Relaxed surfaces of SrBa12O20 (I4/mmm)

Miller indices refer to the conventional cell with roughly a = 3.9 Å, c = 80.9 Å. A slab's termination, or an adsorbate's site, needn't be the most stable one. Unless it was free, the lattice is the bulk crystal's, which may come from another functional.

A (001) slab (12 Ba, 20 O and 1 Sr atoms), relaxed in r2SCAN with the first 23 atoms held:
33
Lattice="3.8325 0 0 0 3.8325 0 0 0 54.6814" pbc="T T F"
O 1.916 1.916 12.668
O 0 0 14.476
Ba 1.916 1.916 15.248
O 0 0 15.958
O 1.916 1.916 17.928
Ba 0 0 18.651
O 1.916 1.916 19.409
O 0 0 21.313
Ba 1.916 1.916 22.111
O 0 0 22.785
Ba 0 0 25.346
O 1.916 1.916 25.305
O 0 0 28.13
Ba 1.916 1.916 28.12
Ba 0 0 30.945
O 1.916 1.916 30.942
O 0 0 33.767
Ba 1.916 1.916 33.765
Ba 0 0 36.589
O 1.916 1.916 36.579
O 0 0 39.404
Ba 1.916 1.916 39.363
O 1.916 1.916 41.924
O 0 0 7.913
Ba 1.916 1.916 8.644
O 0 0 9.404
O 1.916 1.916 11.191
Sr 0 0 11.925
Ba 0 0 42.602
O 1.916 1.916 43.395
O 0 0 45.286
Ba 1.916 1.916 46.021
O 0 0 46.778

A (001) slab (12 Ba, 20 O and 1 Sr atoms), relaxed in r2SCAN with the first 25 atoms held:
33
Lattice="3.8325 0 0 0 3.8325 0 0 0 53.8316" pbc="T T F"
O 0 0 13.539
Ba 1.916 1.916 13.498
O 1.916 1.916 16.06
Ba 0 0 16.734
O 1.916 1.916 17.531
O 0 0 19.435
Ba 1.916 1.916 20.193
O 0 0 20.917
O 1.916 1.916 22.887
Ba 0 0 23.597
O 1.916 1.916 24.369
O 0 0 26.177
Sr 1.916 1.916 26.916
O 0 0 27.655
O 1.916 1.916 29.463
Ba 0 0 30.235
O 1.916 1.916 30.945
O 0 0 32.915
Ba 1.916 1.916 33.638
O 0 0 34.396
O 1.916 1.916 36.3
Ba 0 0 37.097
O 1.916 1.916 37.772
O 0 0 40.292
Ba 1.916 1.916 40.333
Ba 1.916 1.916 7.919
O 0 0 8.08
O 1.916 1.916 10.603
Ba 0 0 10.705
Ba 0 0 43.127
O 1.916 1.916 43.229
O 0 0 45.752
Ba 1.916 1.916 45.912

A (110) slab (48 Ba, 80 O and 4 Sr atoms), relaxed in r2SCAN with the first 66 atoms held:
132
Lattice="5.4199 0 0 -2.71 40.8515 0 0 0 23.9299" pbc="T T F"
Sr 2.71 0 10.61
O 0 0.739 10.61
O 2.71 2.547 10.61
Ba 0 3.319 10.61
O 2.71 4.029 10.61
O 0 5.999 10.61
Ba 2.71 6.722 10.61
O 0 7.481 10.61
O 2.71 9.385 10.61
Ba 0 10.182 10.61
O 2.71 10.856 10.61
O 0 13.376 10.61
Ba 2.71 13.417 10.61
Ba 0 16.192 10.61
O 2.71 16.201 10.61
O 0 19.013 10.61
Ba 2.71 19.016 10.61
Ba 0 21.836 10.61
O 2.71 21.838 10.61
O 0 24.65 10.61
Ba 2.71 24.66 10.61
Ba 0 27.434 10.61
O 2.71 27.475 10.61
O 0 29.996 10.61
Ba 2.71 30.67 10.61
O 0 31.467 10.61
O 2.71 33.371 10.61
Ba 0 34.129 10.61
O 2.71 34.853 10.61
O 0 36.823 10.61
Ba 2.71 37.532 10.61
O 0 38.304 10.61
O 2.71 40.112 10.61
Sr 0 0 13.32
O 2.71 0.739 13.32
O 0 2.547 13.32
Ba 2.71 3.319 13.32
O 0 4.029 13.32
O 2.71 5.999 13.32
Ba 0 6.722 13.32
O 2.71 7.481 13.32
O 0 9.385 13.32
Ba 2.71 10.182 13.32
O 0 10.856 13.32
Ba 0 13.417 13.32
O 2.71 13.376 13.32
O 0 16.201 13.32
Ba 2.71 16.192 13.32
Ba 0 19.016 13.32
O 2.71 19.013 13.32
O 0 21.838 13.32
Ba 2.71 21.836 13.32
Ba 0 24.66 13.32
O 2.71 24.65 13.32
Ba 2.71 27.434 13.32
O 0 27.475 13.32
O 2.71 29.996 13.32
Ba 0 30.67 13.32
O 2.71 31.467 13.32
O 0 33.371 13.32
Ba 2.71 34.129 13.32
O 0 34.853 13.32
O 2.71 36.823 13.32
Ba 0 37.532 13.32
O 2.71 38.304 13.32
O 0 40.112 13.32
Ba 0 13.461 7.935
Ba 2.71 16.203 7.855
Ba 0 19.031 7.881
Ba 2.71 21.82 7.881
Ba 0 24.649 7.855
Ba 2.71 27.39 7.935
O 0 2.528 7.979
Ba 2.71 3.313 7.994
O 0 4.014 7.963
O 2.71 5.989 7.983
Ba 0 6.709 7.996
O 2.71 7.473 7.974
O 0 9.368 8.018
Ba 2.71 10.133 7.986
O 0 10.845 7.98
O 2.71 13.516 8.007
O 0 16.177 7.995
O 2.71 19.069 7.991
O 0 21.782 7.991
O 2.71 24.675 7.995
O 0 27.335 8.007
O 2.71 30.006 7.98
Ba 0 30.718 7.986
O 2.71 31.484 8.018
O 0 33.378 7.974
Ba 2.71 34.142 7.996
O 0 34.862 7.983
O 2.71 36.838 7.963
Ba 0 37.538 7.994
O 2.71 38.323 7.979
Sr 0 0 8.218
O 2.71 0.739 8.204
O 0 40.112 8.204
Sr 2.71 0 15.712
O 0 0.739 15.726
O 2.71 40.112 15.726
Ba 0 3.313 15.935
O 0 5.989 15.947
Ba 2.71 6.709 15.934
O 2.71 9.368 15.912
Ba 0 10.133 15.944
O 2.71 10.845 15.95
O 0 13.516 15.923
O 2.71 16.177 15.935
O 0 19.069 15.939
O 2.71 21.782 15.939
O 0 24.675 15.935
O 2.71 27.335 15.923
O 0 30.006 15.95
Ba 2.71 30.718 15.944
O 0 31.484 15.912
Ba 0 34.142 15.934
O 2.71 34.862 15.947
Ba 2.71 37.538 15.935
O 2.71 2.528 15.951
O 2.71 4.014 15.967
O 0 7.473 15.955
Ba 2.71 13.461 15.995
Ba 2.71 19.031 16.049
Ba 0 21.82 16.049
Ba 0 27.39 15.995
O 2.71 33.378 15.955
O 0 36.838 15.967
O 0 38.323 15.951
Ba 0 16.203 16.075
Ba 2.71 24.649 16.075

A (112) slab (48 Ba, 80 O and 4 Sr atoms), relaxed in r2SCAN with the first 52 atoms held:
132
Lattice="5.4199 0 0 0 40.9413 0 0 0 26.4294" pbc="T T F"
Ba 2.71 30.423 11.189
O 0 31.219 11.242
O 2.71 33.118 11.368
Ba 0 33.875 11.418
O 2.71 34.597 11.466
O 0 36.562 11.596
Ba 2.71 37.271 11.643
O 0 38.041 11.694
O 2.71 39.845 11.814
O 2.71 0.379 11.912
Sr 0 40.583 11.863
O 0 2.183 12.031
Ba 2.71 2.953 12.082
O 0 3.661 12.129
O 2.71 5.627 12.26
Ba 0 6.349 12.308
O 2.71 7.105 12.358
O 0 9.005 12.484
Ba 2.71 9.801 12.537
O 0 10.473 12.581
O 2.71 12.988 12.748
Ba 0 13.029 12.751
O 0 15.807 12.935
Ba 2.71 15.797 12.934
Ba 0 18.615 13.121
O 2.71 18.613 13.121
O 0 21.432 13.308
Ba 2.71 21.429 13.308
Ba 0 24.247 13.495
O 2.71 24.237 13.494
Ba 2.71 27.015 13.679
O 0 27.056 13.681
O 2.71 29.571 13.848
Ba 0 30.244 13.893
O 2.71 31.039 13.946
O 0 32.939 14.072
Ba 2.71 33.695 14.122
O 0 34.417 14.17
O 2.71 36.383 14.3
Ba 0 37.091 14.347
O 2.71 37.862 14.398
O 0 39.666 14.518
O 0 0.199 14.616
Sr 2.71 40.403 14.567
O 2.71 2.003 14.735
Ba 0 2.774 14.786
O 2.71 3.482 14.833
O 0 5.448 14.964
Ba 2.71 6.17 15.012
O 0 6.926 15.062
O 2.71 8.826 15.188
Ba 0 9.621 15.241
Ba 2.71 22.139 7.641
O 0 22.308 7.888
Ba 0 24.785 7.992
O 2.71 24.636 8.092
Ba 2.71 27.423 8.251
O 0 27.786 8.39
O 2.71 29.937 8.532
Ba 0 30.477 8.534
O 2.71 31.4 8.692
O 0 33.316 8.775
Ba 2.71 34.031 8.805
O 0 34.801 8.845
O 2.71 36.758 8.97
Ba 0 37.42 9.029
O 2.71 38.24 9.062
O 2.71 2.34 9.416
O 0 39.999 9.438
O 0 0.535 9.483
Ba 0 3.088 9.473
O 2.71 3.824 9.47
Sr 2.71 40.71 9.474
O 0 5.785 9.647
Ba 2.71 6.463 9.698
O 0 7.265 9.697
O 2.71 9.148 9.892
Ba 0 9.84 9.913
O 2.71 10.625 9.941
Ba 2.71 13.21 10.097
O 2.71 21.431 10.081
O 0 13.324 10.218
Ba 0 15.958 10.182
Ba 0 21.527 10.32
O 2.71 15.936 10.354
Ba 2.71 18.713 10.418
O 0 18.693 10.615
O 0 24.475 10.606
Ba 2.71 24.379 10.734
O 2.71 27.073 10.772
Ba 0 27.185 10.954
O 0 29.745 11.179
O 2.71 10.299 15.251
Ba 2.71 12.859 15.476
O 0 12.971 15.657
Ba 0 15.665 15.696
O 2.71 15.57 15.824
O 2.71 21.352 15.814
Ba 0 21.331 16.012
Ba 2.71 18.518 16.11
O 0 24.109 16.076
Ba 2.71 24.086 16.248
O 2.71 26.721 16.211
O 0 18.614 16.348
Ba 0 26.835 16.333
O 0 29.42 16.488
Ba 2.71 30.204 16.517
O 0 30.896 16.537
O 2.71 32.779 16.732
Ba 0 33.581 16.731
O 2.71 34.259 16.783
O 2.71 39.509 16.947
O 2.71 0.046 16.992
O 0 36.221 16.959
Ba 2.71 36.957 16.956
O 0 37.704 17.014
Sr 0 40.275 16.955
O 0 1.804 17.367
Ba 2.71 2.624 17.401
O 0 3.286 17.46
O 2.71 5.243 17.584
Ba 0 6.014 17.625
O 2.71 6.728 17.654
O 0 8.645 17.737
Ba 2.71 9.567 17.896
O 0 10.107 17.898
O 2.71 12.258 18.039
Ba 0 12.621 18.178
O 0 15.409 18.338
Ba 2.71 15.259 18.438
O 2.71 17.737 18.542
Ba 0 17.906 18.789

A (114) slab (48 Ba, 80 O and 4 Sr atoms), relaxed in r2SCAN with the first 50 atoms held:
132
Lattice="5.4199 0 0 2.71 41.2094 0 0 0 26.7636" pbc="T T F"
O 2.71 15.704 11.483
Ba 5.42 15.694 11.482
O 2.71 36.503 11.509
Ba 5.42 37.206 11.602
O 2.71 37.972 11.704
Ba 2.71 18.494 11.853
O 5.42 18.492 11.853
O 5.42 39.764 11.941
Sr 2.71 40.497 12.039
O 2.71 0.02 12.136
O 2.71 21.292 12.224
Ba 5.42 21.29 12.224
O 5.42 1.812 12.374
Ba 2.71 2.577 12.475
O 5.42 3.281 12.568
Ba 2.71 24.089 12.595
O 5.42 24.079 12.594
O 2.71 5.234 12.828
Ba 5.42 5.951 12.923
O 2.71 6.703 13.022
Ba 5.42 26.839 12.96
O 2.71 26.88 12.966
O 5.42 8.59 13.273
O 5.42 29.379 13.297
Ba 2.71 9.38 13.378
Ba 2.71 30.047 13.386
O 5.42 10.049 13.466
O 5.42 30.837 13.491
O 2.71 32.725 13.741
O 2.71 12.547 13.798
Ba 5.42 12.588 13.803
Ba 5.42 33.476 13.841
O 2.71 34.193 13.936
Ba 2.71 15.338 14.168
O 5.42 15.348 14.169
O 5.42 36.146 14.195
Ba 2.71 36.85 14.288
O 5.42 37.615 14.39
O 2.71 18.135 14.539
Ba 5.42 18.138 14.54
O 2.71 39.407 14.628
Sr 5.42 40.14 14.725
O 2.71 40.873 14.822
Ba 2.71 20.933 14.91
O 5.42 20.936 14.911
O 2.71 1.456 15.06
Ba 5.42 2.221 15.162
O 2.71 2.925 15.255
O 2.71 23.723 15.281
Ba 5.42 23.733 15.282
O 5.42 9.522 7.914
Ba 2.71 10.61 7.992
O 5.42 10.978 8.177
Ba 5.42 13.469 8.439
O 2.71 33.602 8.417
O 2.71 13.157 8.481
Ba 5.42 34.474 8.486
O 2.71 35.071 8.653
Ba 2.71 16.147 8.794
O 5.42 36.97 8.819
O 5.42 16.192 8.868
Ba 2.71 37.628 9.027
Ba 5.42 18.876 9.141
O 2.71 18.795 9.248
O 5.42 38.406 9.15
Ba 2.71 21.658 9.525
O 2.71 40.118 9.533
O 5.42 21.658 9.629
O 2.71 2.136 9.75
Sr 5.42 40.857 9.672
O 5.42 0.362 9.778
Ba 5.42 2.92 9.877
O 2.71 3.606 9.933
Ba 5.42 24.422 9.861
O 2.71 24.377 9.995
O 5.42 5.502 10.248
Ba 2.71 6.235 10.3
O 2.71 8.919 10.305
Ba 2.71 27.126 10.302
O 5.42 27.113 10.416
O 5.42 6.955 10.506
Ba 5.42 9.559 10.498
O 2.71 10.35 10.681
O 2.71 29.639 10.71
Ba 5.42 30.319 10.775
O 5.42 33.023 10.776
O 5.42 13.126 10.955
O 2.71 31.082 10.993
Ba 2.71 12.922 11.132
Ba 2.71 33.728 11.054
O 5.42 34.47 11.122
O 5.42 4.957 15.642
Ba 2.71 26.506 15.632
Ba 2.71 5.699 15.71
O 2.71 8.345 15.77
O 5.42 26.301 15.809
O 5.42 6.404 15.987
Ba 5.42 9.108 15.988
O 2.71 9.788 16.053
O 2.71 29.078 16.082
O 5.42 12.315 16.348
Ba 5.42 29.869 16.266
O 5.42 32.473 16.258
Ba 2.71 12.301 16.462
O 2.71 30.509 16.458
Ba 2.71 33.193 16.464
O 5.42 33.925 16.516
O 2.71 15.05 16.769
O 2.71 35.821 16.83
Ba 5.42 15.005 16.902
Ba 5.42 36.507 16.887
O 2.71 37.291 17.014
O 5.42 39.066 16.986
O 5.42 17.77 17.134
Sr 2.71 39.78 17.092
Ba 2.71 17.77 17.238
O 5.42 40.519 17.23
O 2.71 20.633 17.516
O 5.42 1.021 17.613
Ba 5.42 20.551 17.623
Ba 2.71 1.799 17.737
O 5.42 2.457 17.944
O 5.42 23.235 17.895
Ba 2.71 23.281 17.969
O 2.71 4.356 18.11
Ba 5.42 4.953 18.277
O 2.71 5.826 18.347
Ba 5.42 25.959 18.325
O 2.71 26.27 18.283
O 5.42 28.45 18.586
Ba 2.71 28.817 18.772
O 5.42 29.906 18.85

A (001) slab (12 Ba, 20 O and 1 Sr atoms), relaxed in r2SCAN with the first 24 atoms held:
33
Lattice="3.8325 0 0 0 3.8325 0 0 0 54.1309" pbc="T T F"
O 1.916 1.916 12.757
O 0 0 14.727
Ba 1.916 1.916 15.437
O 0 0 16.209
O 1.916 1.916 18.017
Sr 0 0 18.756
O 1.916 1.916 19.495
O 0 0 21.303
Ba 1.916 1.916 22.075
O 0 0 22.785
O 1.916 1.916 24.755
Ba 0 0 25.478
O 1.916 1.916 26.236
O 0 0 28.14
Ba 1.916 1.916 28.938
O 0 0 29.612
O 1.916 1.916 32.132
Ba 0 0 32.173
Ba 1.916 1.916 34.947
O 0 0 34.957
Ba 0 0 37.772
O 1.916 1.916 37.769
O 0 0 40.594
Ba 1.916 1.916 40.592
O 0 0 7.869
Ba 1.916 1.916 8.637
O 0 0 9.36
O 1.916 1.916 11.279
Ba 0 0 12.023
Ba 0 0 43.437
O 1.916 1.916 43.531
O 0 0 46.061
Ba 1.916 1.916 46.22

A (114) slab (48 Ba, 80 O and 4 Sr atoms), relaxed in r2SCAN with the first 50 atoms held:
132
Lattice="5.4199 0 0 2.71 41.2094 0 0 0 26.7149" pbc="T T F"
Ba 2.71 14.625 11.457
O 5.42 14.635 11.459
O 5.42 35.433 11.484
Ba 2.71 36.137 11.578
O 5.42 36.902 11.679
O 2.71 17.422 11.828
Ba 5.42 17.425 11.829
O 2.71 38.695 11.917
Sr 5.42 39.427 12.014
O 2.71 40.16 12.111
Ba 2.71 20.22 12.2
O 5.42 20.223 12.2
O 2.71 0.743 12.349
Ba 5.42 1.508 12.451
O 2.71 2.212 12.544
O 2.71 23.01 12.57
Ba 5.42 23.02 12.571
O 5.42 4.165 12.803
Ba 2.71 4.882 12.898
Ba 2.71 25.77 12.936
O 5.42 25.811 12.941
O 5.42 5.634 12.998
O 2.71 7.521 13.248
O 2.71 28.309 13.273
Ba 5.42 8.311 13.353
O 2.71 8.979 13.442
Ba 5.42 28.978 13.362
O 2.71 29.768 13.466
O 5.42 31.655 13.717
Ba 2.71 11.519 13.779
O 5.42 11.478 13.774
Ba 2.71 32.407 13.816
O 5.42 33.124 13.912
O 2.71 14.279 14.145
Ba 5.42 14.269 14.144
O 2.71 35.077 14.171
Ba 5.42 35.781 14.264
O 2.71 36.546 14.366
Ba 2.71 17.069 14.515
O 5.42 17.066 14.515
O 5.42 38.338 14.603
Sr 2.71 39.071 14.701
O 5.42 39.804 14.798
O 2.71 19.867 14.886
Ba 5.42 19.864 14.886
O 5.42 0.387 15.036
Ba 2.71 1.152 15.137
O 5.42 1.855 15.231
Ba 2.71 22.664 15.258
O 5.42 22.654 15.256
O 2.71 29.15 7.987
Ba 5.42 30.034 8.044
O 2.71 30.622 8.217
Ba 2.71 12.487 8.285
O 5.42 32.496 8.357
O 5.42 12.698 8.502
Ba 2.71 33.22 8.559
Ba 5.42 15.151 8.725
O 5.42 33.925 8.703
O 2.71 35.851 8.836
O 2.71 15.028 8.886
Ba 5.42 36.553 8.994
Ba 2.71 17.866 9.133
O 2.71 37.311 9.091
O 5.42 17.966 9.264
Ba 5.42 20.596 9.484
O 5.42 39.041 9.514
O 2.71 20.528 9.606
Sr 2.71 39.776 9.648
O 5.42 1.075 9.731
O 5.42 40.498 9.75
Ba 2.71 23.351 9.837
Ba 2.71 1.867 9.858
O 5.42 2.546 9.924
O 5.42 23.393 9.976
O 2.71 4.482 10.194
Ba 5.42 5.217 10.301
Ba 5.42 26.023 10.272
O 2.71 5.954 10.391
O 5.42 28.636 10.434
O 2.71 25.912 10.453
O 2.71 11.545 10.608
Ba 2.71 29.292 10.603
O 5.42 7.796 10.706
Ba 2.71 8.66 10.71
O 5.42 30.095 10.68
O 5.42 9.256 10.877
Ba 5.42 11.818 10.932
O 2.71 32.045 11.001
Ba 5.42 32.769 11.164
O 2.71 33.507 11.243
O 2.71 3.782 15.472
Ba 5.42 4.52 15.551
O 2.71 5.243 15.714
Ba 5.42 25.471 15.783
O 5.42 28.033 15.838
O 5.42 7.194 16.035
Ba 2.71 28.629 16.005
O 5.42 29.493 16.009
Ba 2.71 7.996 16.112
O 2.71 25.744 16.107
O 5.42 8.653 16.281
O 2.71 11.377 16.261
O 2.71 31.335 16.324
Ba 5.42 11.266 16.443
Ba 5.42 32.072 16.414
O 2.71 32.806 16.521
O 5.42 13.896 16.739
O 5.42 34.742 16.79
Ba 2.71 13.938 16.878
Ba 2.71 35.422 16.857
O 5.42 36.214 16.984
O 2.71 38 16.965
O 2.71 16.761 17.109
Sr 5.42 38.723 17.067
Ba 5.42 16.692 17.231
O 2.71 39.457 17.201
O 5.42 19.323 17.451
Ba 2.71 19.422 17.582
O 5.42 41.187 17.624
Ba 5.42 0.736 17.721
O 2.71 22.261 17.828
O 2.71 1.438 17.879
O 5.42 3.363 18.012
Ba 5.42 22.138 17.99
Ba 2.71 4.068 18.156
O 5.42 24.59 18.212
O 5.42 4.793 18.358
Ba 2.71 24.802 18.43
O 2.71 6.667 18.498
Ba 5.42 7.255 18.671
O 2.71 8.139 18.728

A (001) slab (24 Ba, 40 O and 2 Sr atoms), relaxed in r2SCAN with the first 34 atoms held:
66
Lattice="3.8325 0 0 0 3.8325 0 0 0 94.9824" pbc="T T F"
O 1.916 1.916 26.236
O 0 0 28.14
Ba 1.916 1.916 28.938
O 0 0 29.612
O 1.916 1.916 32.132
Ba 0 0 32.173
Ba 1.916 1.916 34.947
O 0 0 34.957
Ba 0 0 37.772
O 1.916 1.916 37.769
O 0 0 40.594
Ba 1.916 1.916 40.592
Ba 0 0 43.416
O 1.916 1.916 43.406
O 0 0 46.231
Ba 1.916 1.916 46.19
O 1.916 1.916 48.751
Ba 0 0 49.426
O 1.916 1.916 50.223
O 0 0 52.127
Ba 1.916 1.916 52.885
O 0 0 53.608
O 1.916 1.916 55.578
Ba 0 0 56.288
O 1.916 1.916 57.06
O 0 0 58.868
Sr 1.916 1.916 59.607
O 0 0 60.347
O 1.916 1.916 62.155
Ba 0 0 62.926
O 1.916 1.916 63.636
O 0 0 65.606
Ba 1.916 1.916 66.33
O 0 0 67.088
O 0 0 7.873
Ba 1.916 1.916 8.641
O 0 0 9.363
O 1.916 1.916 11.283
Ba 0 0 12.026
O 1.916 1.916 12.761
O 0 0 14.727
Ba 1.916 1.916 15.439
O 0 0 16.209
O 1.916 1.916 18.018
Sr 0 0 18.757
O 1.916 1.916 19.496
O 0 0 21.304
Ba 1.916 1.916 22.076
O 0 0 22.786
O 1.916 1.916 24.755
Ba 0 0 25.479
O 1.916 1.916 68.989
Ba 0 0 69.787
O 1.916 1.916 70.461
O 0 0 72.994
Ba 1.916 1.916 73.024
Ba 0 0 75.796
O 1.916 1.916 75.788
Ba 1.916 1.916 78.624
O 0 0 78.657
Ba 0 0 81.437
O 1.916 1.916 81.377
Ba 1.916 1.916 84.276
O 0 0 84.393
O 1.916 1.916 86.888
Ba 0 0 87.058
